Relaxed structures from a DFT study of EtCpH adsorbed on Ni/Si-terminated NiSi(111)

They can include metastable forms and reference structures, such as a clean host or a free molecule. Learned potentials proposed many of the starting structures, and made any amorphous part.

A slab (C7H10Ni42Si48), relaxed in rev-vdW-DF2 with the first 51 atoms held:
107
Lattice="12.2077 0 0 -3.6401 9.4845 0 0 0 27.5" pbc="T T F"
Si 10.925 0.632 6
Si 5.643 3.794 6
Si 0.36 6.955 6
Ni 10.224 2.833 6.214
Ni 4.942 5.995 6.214
Ni -0.341 9.156 6.214
Si 5.426 0.475 6.349
Si 0.144 3.637 6.349
Si 7.069 6.798 6.349
Si 1.746 1.488 6.425
Si 8.671 4.65 6.425
Si 3.389 7.811 6.425
Ni 3.874 2.291 6.56
Ni -1.409 5.453 6.56
Ni 5.516 8.614 6.56
Si 8.455 1.331 6.774
Si 3.172 4.492 6.774
Si -2.11 7.654 6.774
Ni 6.365 2.25 7.511
Ni 1.083 5.412 7.511
Ni 8.008 8.573 7.511
Ni -0.119 1.743 7.78
Ni 6.806 4.905 7.78
Ni 1.523 8.066 7.78
Si 9.998 2.662 8.517
Si 4.716 5.824 8.517
Si -0.567 8.985 8.517
Ni 2.372 1.702 8.731
Ni 9.297 4.863 8.731
Ni 4.015 8.025 8.731
Si 6.102 0.357 8.942
Si 4.499 2.505 8.866
Si 0.82 3.518 8.942
Si -0.783 5.667 8.866
Si 7.745 6.68 8.942
Si 6.142 8.828 8.866
Ni 8.229 1.16 9.077
Ni 2.947 4.321 9.077
Ni -2.336 7.483 9.077
Si 0.603 0.2 9.291
Si 7.528 3.361 9.291
Si 2.246 6.522 9.291
Ni 10.721 1.119 10.028
Ni 5.438 4.28 10.028
Ni 0.156 7.441 10.028
Ni 4.236 0.612 10.296
Ni -1.046 3.773 10.296
Ni 5.879 6.934 10.296
Si 2.147 1.531 11.033
Si 9.072 4.692 11.033
Si 3.789 7.854 11.033
Ni 6.718 0.571 11.235
Ni 1.439 3.718 11.245
Ni 8.375 6.892 11.219
Si 8.862 1.341 11.415
Si 3.576 4.51 11.414
Si -0.115 5.534 11.437
Si -1.711 7.694 11.41
Si 5.174 2.38 11.464
Si 6.827 8.689 11.492
Ni 0.396 0.025 11.593
Ni 7.308 3.173 11.573
Ni 2.03 6.33 11.561
Si -0.342 2.233 11.78
Si 6.63 5.398 11.79
Si 1.347 8.548 11.796
Ni 9.739 3.14 12.545
Ni 4.507 6.3 12.528
Ni -0.835 9.446 12.644
Ni 3.275 2.614 12.841
Ni -1.983 5.768 12.83
Ni 4.93 8.938 12.849
Si 6.531 0.301 13.62
Si 1.243 3.379 13.636
Ni 0.491 5.632 13.634
Si 8.224 6.639 13.627
Ni 5.724 2.541 13.673
Ni 7.425 8.888 13.704
Si 7.848 3.242 13.94
Si 2.613 6.35 13.909
Si 9.452 1.233 14.038
Ni -0.608 1.94 13.957
Si 4.227 4.399 13.996
Ni 6.423 5.049 13.976
Si -0.97 7.461 13.989
Ni 1.198 8.161 14.019
Si 0.971 0.339 14.079
Si -1.103 4.128 14.22
Si 5.888 7.264 14.21
Si 4.171 0.969 14.27
C -1.265 8.075 15.768
C 0.199 8.515 15.867
C -2.112 9.354 15.884
C 3.854 0.545 16.117
H 2.147 1.938 16.38
H -3.057 9.189 16.423
H 5.161 3.072 16.509
H -1.546 7.269 16.464
H 0.837 7.911 16.527
C 2.433 0.892 16.588
H 5.95 0.671 16.651
C 4.972 0.973 17.071
C 4.995 2.461 17.409
H 2.374 0.749 17.686
H 4.05 2.785 17.869
H 4.846 0.386 18.002
H 5.808 2.688 18.115

A slab (C7H10Ni42Si48), relaxed in rev-vdW-DF2 with the first 51 atoms held:
107
Lattice="12.2077 0 0 -3.6401 9.4845 0 0 0 27.5" pbc="T T F"
Si 10.925 0.632 6
Si 5.643 3.794 6
Si 0.36 6.955 6
Ni 10.224 2.833 6.214
Ni 4.942 5.995 6.214
Ni -0.341 9.156 6.214
Si 5.426 0.475 6.349
Si 0.144 3.637 6.349
Si 7.069 6.798 6.349
Si 1.746 1.488 6.425
Si 8.671 4.65 6.425
Si 3.389 7.811 6.425
Ni 3.874 2.291 6.56
Ni -1.409 5.453 6.56
Ni 5.516 8.614 6.56
Si 8.455 1.331 6.774
Si 3.172 4.492 6.774
Si -2.11 7.654 6.774
Ni 6.365 2.25 7.511
Ni 1.083 5.412 7.511
Ni 8.008 8.573 7.511
Ni -0.119 1.743 7.78
Ni 6.806 4.905 7.78
Ni 1.523 8.066 7.78
Si 9.998 2.662 8.517
Si 4.716 5.824 8.517
Si -0.567 8.985 8.517
Ni 2.372 1.702 8.731
Ni 9.297 4.863 8.731
Ni 4.015 8.025 8.731
Si 6.102 0.357 8.942
Si 4.499 2.505 8.866
Si 0.82 3.518 8.942
Si -0.783 5.667 8.866
Si 7.745 6.68 8.942
Si 6.142 8.828 8.866
Ni 8.229 1.16 9.077
Ni 2.947 4.321 9.077
Ni -2.336 7.483 9.077
Si 0.603 0.2 9.291
Si 7.528 3.361 9.291
Si 2.246 6.522 9.291
Ni 10.721 1.119 10.028
Ni 5.438 4.28 10.028
Ni 0.156 7.441 10.028
Ni 4.236 0.612 10.296
Ni -1.046 3.773 10.296
Ni 5.879 6.934 10.296
Si 2.147 1.531 11.033
Si 9.072 4.692 11.033
Si 3.789 7.854 11.033
Ni 6.731 0.564 11.221
Ni 1.425 3.725 11.238
Ni 8.346 6.879 11.249
Si 8.861 1.376 11.409
Si 3.574 4.51 11.416
Si -1.715 7.661 11.399
Si 6.781 8.7 11.443
Si 5.158 2.36 11.515
Ni 7.294 3.155 11.524
Si -0.121 5.544 11.47
Ni -3.26 9.473 11.54
Ni 2.016 6.336 11.587
Si -0.317 2.211 11.841
Si 6.576 5.378 11.808
Si 1.349 8.557 11.79
Ni -0.761 9.452 12.488
Ni 4.459 6.318 12.56
Ni 9.729 3.112 12.716
Ni -2.026 5.797 12.837
Ni 3.262 2.624 12.873
Ni 4.929 8.996 12.881
Si 6.555 0.346 13.639
Si 1.225 3.515 13.603
Si 8.162 6.589 13.64
Ni 7.407 8.839 13.615
Ni 0.406 5.705 13.709
Ni 5.702 2.57 13.753
Si 7.761 3.479 13.782
Si -2.642 9.478 13.861
Si 4.146 4.421 14.044
Ni 6.303 5.145 14.025
Si 2.546 6.381 13.961
Si -1.047 7.576 14.007
Ni 1.15 8.206 13.982
Si 9.511 1.219 14.092
Ni -0.393 1.844 14.103
Si 5.811 7.34 14.236
Si 4.181 0.914 14.252
Si -1.198 4.184 14.307
C 9.588 1.538 16.005
C 11.086 1.324 16.117
H 8.553 3.513 16.076
C -0.451 2.541 16.169
C -1.426 3.714 16.172
H -2.306 6.392 16.303
H 11.53 0.358 16.354
H 0.595 2.659 16.458
C 9.439 2.996 16.482
H 8.981 0.818 16.574
H -0.102 5.264 16.896
C -1.072 4.816 17.175
C -2.134 5.909 17.28
H 9.317 2.989 17.584
H 9.108 5.507 17.622
H -1.823 6.691 17.987
H -0.927 4.344 18.167

A slab (C7H10Ni42Si48), relaxed in rev-vdW-DF2 with the first 51 atoms held:
107
Lattice="12.2077 0 0 -3.6401 9.4845 0 0 0 27.5" pbc="T T F"
Si 10.925 0.632 6
Si 5.643 3.794 6
Si 0.36 6.955 6
Ni 10.224 2.833 6.214
Ni 4.942 5.995 6.214
Ni -0.341 9.156 6.214
Si 5.426 0.475 6.349
Si 0.144 3.637 6.349
Si 7.069 6.798 6.349
Si 1.746 1.488 6.425
Si 8.671 4.65 6.425
Si 3.389 7.811 6.425
Ni 3.874 2.291 6.56
Ni -1.409 5.453 6.56
Ni 5.516 8.614 6.56
Si 8.455 1.331 6.774
Si 3.172 4.492 6.774
Si -2.11 7.654 6.774
Ni 6.365 2.25 7.511
Ni 1.083 5.412 7.511
Ni 8.008 8.573 7.511
Ni -0.119 1.743 7.78
Ni 6.806 4.905 7.78
Ni 1.523 8.066 7.78
Si 9.998 2.662 8.517
Si 4.716 5.824 8.517
Si -0.567 8.985 8.517
Ni 2.372 1.702 8.731
Ni 9.297 4.863 8.731
Ni 4.015 8.025 8.731
Si 6.102 0.357 8.942
Si 4.499 2.505 8.866
Si 0.82 3.518 8.942
Si -0.783 5.667 8.866
Si 7.745 6.68 8.942
Si 6.142 8.828 8.866
Ni 8.229 1.16 9.077
Ni 2.947 4.321 9.077
Ni -2.336 7.483 9.077
Si 0.603 0.2 9.291
Si 7.528 3.361 9.291
Si 2.246 6.522 9.291
Ni 10.721 1.119 10.028
Ni 5.438 4.28 10.028
Ni 0.156 7.441 10.028
Ni 4.236 0.612 10.296
Ni -1.046 3.773 10.296
Ni 5.879 6.934 10.296
Si 2.147 1.531 11.033
Si 9.072 4.692 11.033
Si 3.789 7.854 11.033
Ni 6.732 0.568 11.221
Ni 1.435 3.731 11.231
Ni 8.364 6.883 11.243
Si 8.852 1.372 11.41
Si 3.578 4.503 11.41
Si -1.708 7.674 11.413
Si 6.808 8.696 11.44
Si 5.188 2.367 11.488
Si -0.107 5.544 11.461
Ni 0.385 0.013 11.567
Ni 7.321 3.189 11.588
Ni 2.027 6.335 11.573
Si -0.302 2.228 11.795
Si 6.588 5.395 11.78
Si 1.346 8.557 11.791
Ni 4.462 6.301 12.543
Ni -0.774 9.456 12.526
Ni 9.71 3.123 12.659
Ni 3.292 2.607 12.841
Ni -2.007 5.782 12.834
Ni 4.945 8.936 12.837
Si 6.582 0.315 13.625
Si 1.254 3.457 13.615
Si 8.169 6.541 13.634
Ni 7.411 8.792 13.637
Ni 5.782 2.555 13.705
Ni 0.446 5.702 13.672
Si 0.973 -0.001 13.91
Si 2.571 6.398 13.94
Si 9.59 1.153 14.006
Ni -0.434 1.819 14.011
Si 4.171 4.388 14.016
Ni 6.327 5.086 13.955
Si -1.048 7.551 14.016
Ni 1.147 8.203 13.979
Si 7.889 3.459 14.146
Si 4.241 0.931 14.207
Si -1.108 4.126 14.227
Si 5.825 7.284 14.218
C 9.323 1.755 15.801
C 10.79 2.182 15.869
C 8.452 3.019 15.994
C -1.419 3.698 16.053
H 6.525 2.086 16.375
H 9.119 5.105 16.383
H 9.06 0.925 16.478
H 11.435 1.585 16.526
H 6.18 4.638 16.515
C 9.413 4.064 16.602
H -0.572 4.064 16.653
C 7.231 2.76 16.892
C 6.5 4.013 17.365
H 9.41 3.949 17.705
H 7.595 2.199 17.776
H 5.596 3.745 17.933
H 7.135 4.635 18.013

A slab (C7H10Ni42Si48), relaxed in rev-vdW-DF2 with the first 51 atoms held:
107
Lattice="12.2077 0 0 -3.6401 9.4845 0 0 0 27.5" pbc="T T F"
Si 10.925 0.632 6
Si 5.643 3.794 6
Si 0.36 6.955 6
Ni 10.224 2.833 6.214
Ni 4.942 5.995 6.214
Ni -0.341 9.156 6.214
Si 5.426 0.475 6.349
Si 0.144 3.637 6.349
Si 7.069 6.798 6.349
Si 1.746 1.488 6.425
Si 8.671 4.65 6.425
Si 3.389 7.811 6.425
Ni 3.874 2.291 6.56
Ni -1.409 5.453 6.56
Ni 5.516 8.614 6.56
Si 8.455 1.331 6.774
Si 3.172 4.492 6.774
Si -2.11 7.654 6.774
Ni 6.365 2.25 7.511
Ni 1.083 5.412 7.511
Ni 8.008 8.573 7.511
Ni -0.119 1.743 7.78
Ni 6.806 4.905 7.78
Ni 1.523 8.066 7.78
Si 9.998 2.662 8.517
Si 4.716 5.824 8.517
Si -0.567 8.985 8.517
Ni 2.372 1.702 8.731
Ni 9.297 4.863 8.731
Ni 4.015 8.025 8.731
Si 6.102 0.357 8.942
Si 4.499 2.505 8.866
Si 0.82 3.518 8.942
Si -0.783 5.667 8.866
Si 7.745 6.68 8.942
Si 6.142 8.828 8.866
Ni 8.229 1.16 9.077
Ni 2.947 4.321 9.077
Ni -2.336 7.483 9.077
Si 0.603 0.2 9.291
Si 7.528 3.361 9.291
Si 2.246 6.522 9.291
Ni 10.721 1.119 10.028
Ni 5.438 4.28 10.028
Ni 0.156 7.441 10.028
Ni 4.236 0.612 10.296
Ni -1.046 3.773 10.296
Ni 5.879 6.934 10.296
Si 2.147 1.531 11.033
Si 9.072 4.692 11.033
Si 3.789 7.854 11.033
Ni 1.448 3.724 11.222
Ni 8.351 6.886 11.236
Ni 6.704 0.556 11.251
Si 8.851 1.338 11.403
Si 5.138 2.376 11.445
Si 3.578 4.535 11.408
Si -1.707 7.672 11.416
Ni 7.305 3.15 11.54
Si -0.124 5.521 11.515
Ni 2.01 6.316 11.521
Si 6.805 8.706 11.467
Ni 0.376 0.013 11.585
Si -0.295 2.234 11.791
Si 6.61 5.372 11.839
Si 1.295 8.539 11.808
Ni 9.802 3.128 12.49
Ni -0.821 9.48 12.559
Ni 4.447 6.274 12.708
Ni 4.9 8.959 12.841
Ni 3.287 2.675 12.885
Ni -2.018 5.786 12.872
Si 6.521 0.27 13.645
Ni 5.763 2.52 13.619
Si 1.272 3.508 13.64
Si 8.158 6.676 13.6
Ni 7.339 8.869 13.699
Ni 0.42 5.731 13.753
Si 2.478 6.64 13.775
Si 7.923 3.153 13.863
Si 0.908 0.064 13.958
Si 9.517 1.249 14.02
Ni -0.494 1.884 13.983
Si -1.135 7.584 14.045
Ni 1.023 8.307 14.025
Si 4.229 4.387 14.095
Ni 6.535 5.005 14.099
Si 4.168 1.017 14.236
Si -1.101 4.075 14.251
Si 5.744 7.336 14.286
C 4.303 4.734 16.005
H 3.3 6.732 16.025
C 5.799 4.506 16.123
C 6.483 5.714 16.173
C 5.521 6.898 16.155
H 6.233 3.534 16.357
H 7.534 5.818 16.451
C 4.167 6.202 16.46
H 3.688 4.028 16.583
H 6.83 8.511 16.735
H 5.121 8.847 16.983
C 5.887 8.058 17.092
H 4.011 6.209 17.554
C 6.042 7.678 18.567
H 6.794 6.886 18.701
H 5.1 7.322 19.008
H 6.369 8.55 19.151

A slab (C7H10Ni42Si48), relaxed in rev-vdW-DF2 with the first 51 atoms held:
107
Lattice="12.2077 0 0 -3.6401 9.4845 0 0 0 27.5" pbc="T T F"
Si 10.925 0.632 6
Si 5.643 3.794 6
Si 0.36 6.955 6
Ni 10.224 2.833 6.214
Ni 4.942 5.995 6.214
Ni -0.341 9.156 6.214
Si 5.426 0.475 6.349
Si 0.144 3.637 6.349
Si 7.069 6.798 6.349
Si 1.746 1.488 6.425
Si 8.671 4.65 6.425
Si 3.389 7.811 6.425
Ni 3.874 2.291 6.56
Ni -1.409 5.453 6.56
Ni 5.516 8.614 6.56
Si 8.455 1.331 6.774
Si 3.172 4.492 6.774
Si -2.11 7.654 6.774
Ni 6.365 2.25 7.511
Ni 1.083 5.412 7.511
Ni 8.008 8.573 7.511
Ni -0.119 1.743 7.78
Ni 6.806 4.905 7.78
Ni 1.523 8.066 7.78
Si 9.998 2.662 8.517
Si 4.716 5.824 8.517
Si -0.567 8.985 8.517
Ni 2.372 1.702 8.731
Ni 9.297 4.863 8.731
Ni 4.015 8.025 8.731
Si 6.102 0.357 8.942
Si 4.499 2.505 8.866
Si 0.82 3.518 8.942
Si -0.783 5.667 8.866
Si 7.745 6.68 8.942
Si 6.142 8.828 8.866
Ni 8.229 1.16 9.077
Ni 2.947 4.321 9.077
Ni -2.336 7.483 9.077
Si 0.603 0.2 9.291
Si 7.528 3.361 9.291
Si 2.246 6.522 9.291
Ni 10.721 1.119 10.028
Ni 5.438 4.28 10.028
Ni 0.156 7.441 10.028
Ni 4.236 0.612 10.296
Ni -1.046 3.773 10.296
Ni 5.879 6.934 10.296
Si 2.147 1.531 11.033
Si 9.072 4.692 11.033
Si 3.789 7.854 11.033
Ni 6.724 0.566 11.213
Ni 1.437 3.732 11.231
Ni 8.365 6.884 11.25
Si 8.849 1.35 11.418
Si 3.579 4.503 11.415
Si -1.699 7.687 11.414
Si 6.812 8.695 11.431
Si 5.189 2.365 11.514
Si -0.107 5.543 11.463
Ni 0.389 0.008 11.559
Ni 7.324 3.184 11.588
Ni 2.024 6.335 11.58
Si -0.296 2.224 11.81
Si 6.58 5.391 11.786
Si 1.338 8.559 11.794
Ni 9.742 3.104 12.59
Ni 4.458 6.301 12.552
Ni -0.782 9.475 12.558
Ni -2.016 5.786 12.814
Ni 4.946 8.924 12.826
Ni 3.295 2.623 12.863
Si 6.59 0.31 13.617
Si 1.239 3.478 13.611
Si 8.174 6.549 13.637
Ni 7.417 8.794 13.627
Ni 5.832 2.579 13.735
Ni 0.422 5.701 13.693
Si 0.951 0.051 13.907
Si 2.554 6.396 13.948
Si 9.6 1.122 14.006
Si 4.181 4.399 14.046
Ni 6.331 5.105 13.974
Si -1.066 7.56 14.015
Ni 1.137 8.213 13.981
Ni -0.444 1.874 14.066
Si 7.97 3.572 14.081
Si 4.273 0.96 14.213
Si -1.172 4.149 14.214
Si 5.819 7.293 14.23
C 9.034 1.602 15.788
C 8.892 3.145 15.764
C 10.354 3.659 15.908
H 8.125 1.081 16.12
C 11.25 2.407 16.092
H 1.741 1.234 16.219
H 0.832 3.546 16.513
H 10.66 0.317 16.564
C 10.287 1.351 16.633
H 8.264 3.518 16.591
H 10.455 4.409 16.711
C 0.278 2.685 16.931
C 1.236 1.52 17.158
H 0.713 0.629 17.54
H 10.076 1.568 17.705
H 2.017 1.79 17.883
H -0.093 3.031 17.921
